Relaxed surfaces of NaHgAs (Pnma)

Miller indices refer to the conventional cell with roughly a = 7.6 Å, b = 4.5 Å, c = 8.1 Å. A slab's termination, or an adsorbate's site, needn't be the most stable one. Unless it was free, the lattice is the bulk crystal's, which may come from another functional.

A (100) slab (8 As, 8 Hg and 8 Na atoms), relaxed in r2SCAN:
24
Lattice="4.523 0 0 0 8.0315 0 0 0 29.9368" pbc="T T F"
Na 1.131 1.651 7.657
As 3.392 3.244 8.805
Hg 1.131 4.709 8.868
As 1.131 7.265 9.488
Hg 3.392 0.664 9.735
Na 3.392 5.517 11.057
Na 1.131 2.454 11.283
Hg 1.131 7.374 12.449
As 3.392 0.803 12.804
As 1.131 4.799 13.263
Hg 3.392 3.344 13.694
Na 3.392 6.552 14.863
Na 1.131 1.48 15.074
Hg 1.131 4.687 16.243
As 3.392 3.233 16.673
As 1.131 7.228 17.132
Hg 3.392 0.657 17.488
Na 3.392 5.577 18.654
Na 1.131 2.515 18.88
Hg 1.131 7.368 20.201
As 3.392 0.767 20.449
Hg 3.392 3.323 21.069
As 1.131 4.788 21.131
Na 3.392 6.38 22.28

A (010) slab (12 As, 12 Hg and 12 Na atoms), relaxed in r2SCAN:
36
Lattice="7.6464 0 0 0 8.0315 0 0 0 26.1275" pbc="T T F"
Hg 0.349 1.92 7.032
Hg 4.172 2.096 7.032
As 6.011 0.366 7.161
As 2.187 3.649 7.161
Na 7.622 5.619 7.605
Na 3.798 6.428 7.605
As 5.442 4.79 9.531
As 1.619 7.257 9.531
Hg 2.506 4.69 9.763
Hg 6.33 7.357 9.763
Na 3.666 1.462 9.979
Na 7.489 2.554 9.979
Hg 1.346 0.53 11.887
Hg 5.169 3.486 11.887
As 5.932 0.851 11.958
As 2.109 3.165 11.958
Na 0.116 5.547 11.955
Na 3.939 6.5 11.955
Na 3.707 1.531 14.172
Na 7.531 2.485 14.172
Hg 2.477 4.545 14.241
As 5.537 4.866 14.169
As 1.714 7.181 14.169
Hg 6.3 7.502 14.241
Na 0.157 5.478 16.148
Na 3.981 6.569 16.148
Hg 1.317 0.674 16.365
Hg 5.14 3.341 16.365
As 6.027 0.775 16.596
As 2.204 3.241 16.596
Na 3.848 1.604 18.523
Na 0.025 2.412 18.523
As 5.459 4.382 18.966
As 1.636 7.665 18.966
Hg 3.474 5.936 19.095
Hg 7.297 6.112 19.095

A (210) slab (16 As, 16 Hg and 16 Na atoms), relaxed in r2SCAN:
48
Lattice="8.0315 0 0 0 11.8447 0 0 0 25.4487" pbc="T T F"
As 7.28 3.162 7.028
As 4.767 9.084 7.028
Na 6.15 0.515 7.631
Na 5.898 6.437 7.631
Hg 4.977 3.547 7.962
Hg 7.07 9.469 7.962
Hg 0.356 4.747 8.712
Hg 3.659 10.67 8.712
Na 1.489 1.699 8.897
Na 2.527 7.621 8.897
As 3.038 4.525 9.276
As 0.978 10.447 9.276
As 4.736 0.558 10.369
As 7.311 6.481 10.369
Na 6.508 3.257 10.787
Na 5.54 9.179 10.787
Hg 7.343 0.072 10.891
Hg 4.704 5.994 10.891
Hg 3.288 2.61 11.416
Hg 0.728 8.532 11.416
Na 1.455 5.186 12.021
Na 2.561 11.109 12.021
As 0.79 1.894 12.242
As 3.226 7.816 12.242
As 4.806 4.029 13.206
As 7.241 9.951 13.206
Na 5.471 0.736 13.428
Na 6.577 6.658 13.428
Hg 7.304 3.313 14.033
Hg 4.744 9.235 14.033
Hg 3.328 5.85 14.558
Hg 0.688 11.773 14.558
Na 2.492 2.666 14.662
Na 1.524 8.588 14.662
As 0.72 5.364 15.08
As 3.295 11.287 15.08
As 7.054 1.397 16.173
As 4.994 7.32 16.173
Na 5.505 4.224 16.552
Na 6.543 10.146 16.552
Hg 4.372 1.175 16.736
Hg 7.675 7.098 16.736
Hg 0.962 2.375 17.487
Hg 3.054 8.298 17.487
Na 2.134 5.408 17.818
Na 1.882 11.33 17.818
As 3.264 2.76 18.421
As 0.752 8.683 18.421

A (102) slab (24 As, 24 Hg and 24 Na atoms), relaxed in r2SCAN with the first 28 atoms held:
72
Lattice="9.046 0 0 0 17.2735 0 0 0 25.5146" pbc="T T F"
Hg 3.392 3.776 10.965
Hg 7.915 3.776 10.965
Hg 1.131 6.728 10.994
Hg 5.654 6.728 10.994
Na 3.392 9.252 11.396
Na 7.915 9.252 11.396
Hg 3.392 16.424 11.55
Hg 7.915 16.424 11.55
Na 3.392 13.117 12.259
Na 7.915 13.117 12.259
As 3.392 6.338 12.446
As 7.915 6.338 12.446
As 1.131 15.45 12.695
As 5.654 15.45 12.695
As 3.392 1.824 12.82
As 7.915 1.824 12.82
As 1.131 10.935 13.069
As 5.654 10.935 13.069
Na 1.131 4.156 13.255
Na 5.654 4.156 13.255
Hg 1.131 0.85 13.965
Hg 5.654 0.85 13.965
Na 1.131 8.021 14.119
Na 5.654 8.021 14.119
Hg 3.392 10.545 14.521
Hg 7.915 10.545 14.521
Hg 1.131 13.498 14.549
Hg 5.654 13.498 14.549
Na 2.126 14.675 7.969
Na 3.39 2.424 8.147
Na 7.993 2.393 8.16
As 1.258 7.827 8.395
Hg 7.947 8.824 8.394
Hg 6.024 16.961 8.443
Hg 2.494 10.008 8.466
Na 7.877 5.87 8.735
Na 3.606 6.102 8.686
As 8.544 16.779 8.739
Hg 8.207 14.278 8.785
As 3.574 16.911 8.855
As 5.5 8.615 9.066
As 7.839 11.832 9.117
As 3.288 12.289 9.229
As 1.128 3.992 9.413
As 5.666 3.982 9.364
Na 5.215 14.389 9.862
Hg 5.527 11.129 10.326
Hg 1.023 11.856 10.561
Na 1.22 1.22 10.662
Na 5.571 1.404 10.865
Na 3.475 15.87 14.649
Na 7.826 16.054 14.853
Hg 8.023 5.418 14.954
Hg 3.519 6.145 15.189
Na 3.831 2.884 15.653
As 7.918 13.282 16.101
As 3.38 13.291 16.151
As 5.758 4.984 16.285
As 1.207 5.441 16.398
As 3.546 8.658 16.448
As 5.472 0.363 16.66
Hg 0.839 2.996 16.73
As 0.502 0.495 16.776
Na 5.44 11.171 16.829
Na 1.169 11.403 16.78
Hg 6.552 7.265 17.048
Hg 3.022 0.313 17.071
Hg 1.099 8.449 17.12
As 7.788 9.447 17.119
Na 5.656 14.85 17.368
Na 1.053 14.88 17.355
Na 6.92 2.599 17.545
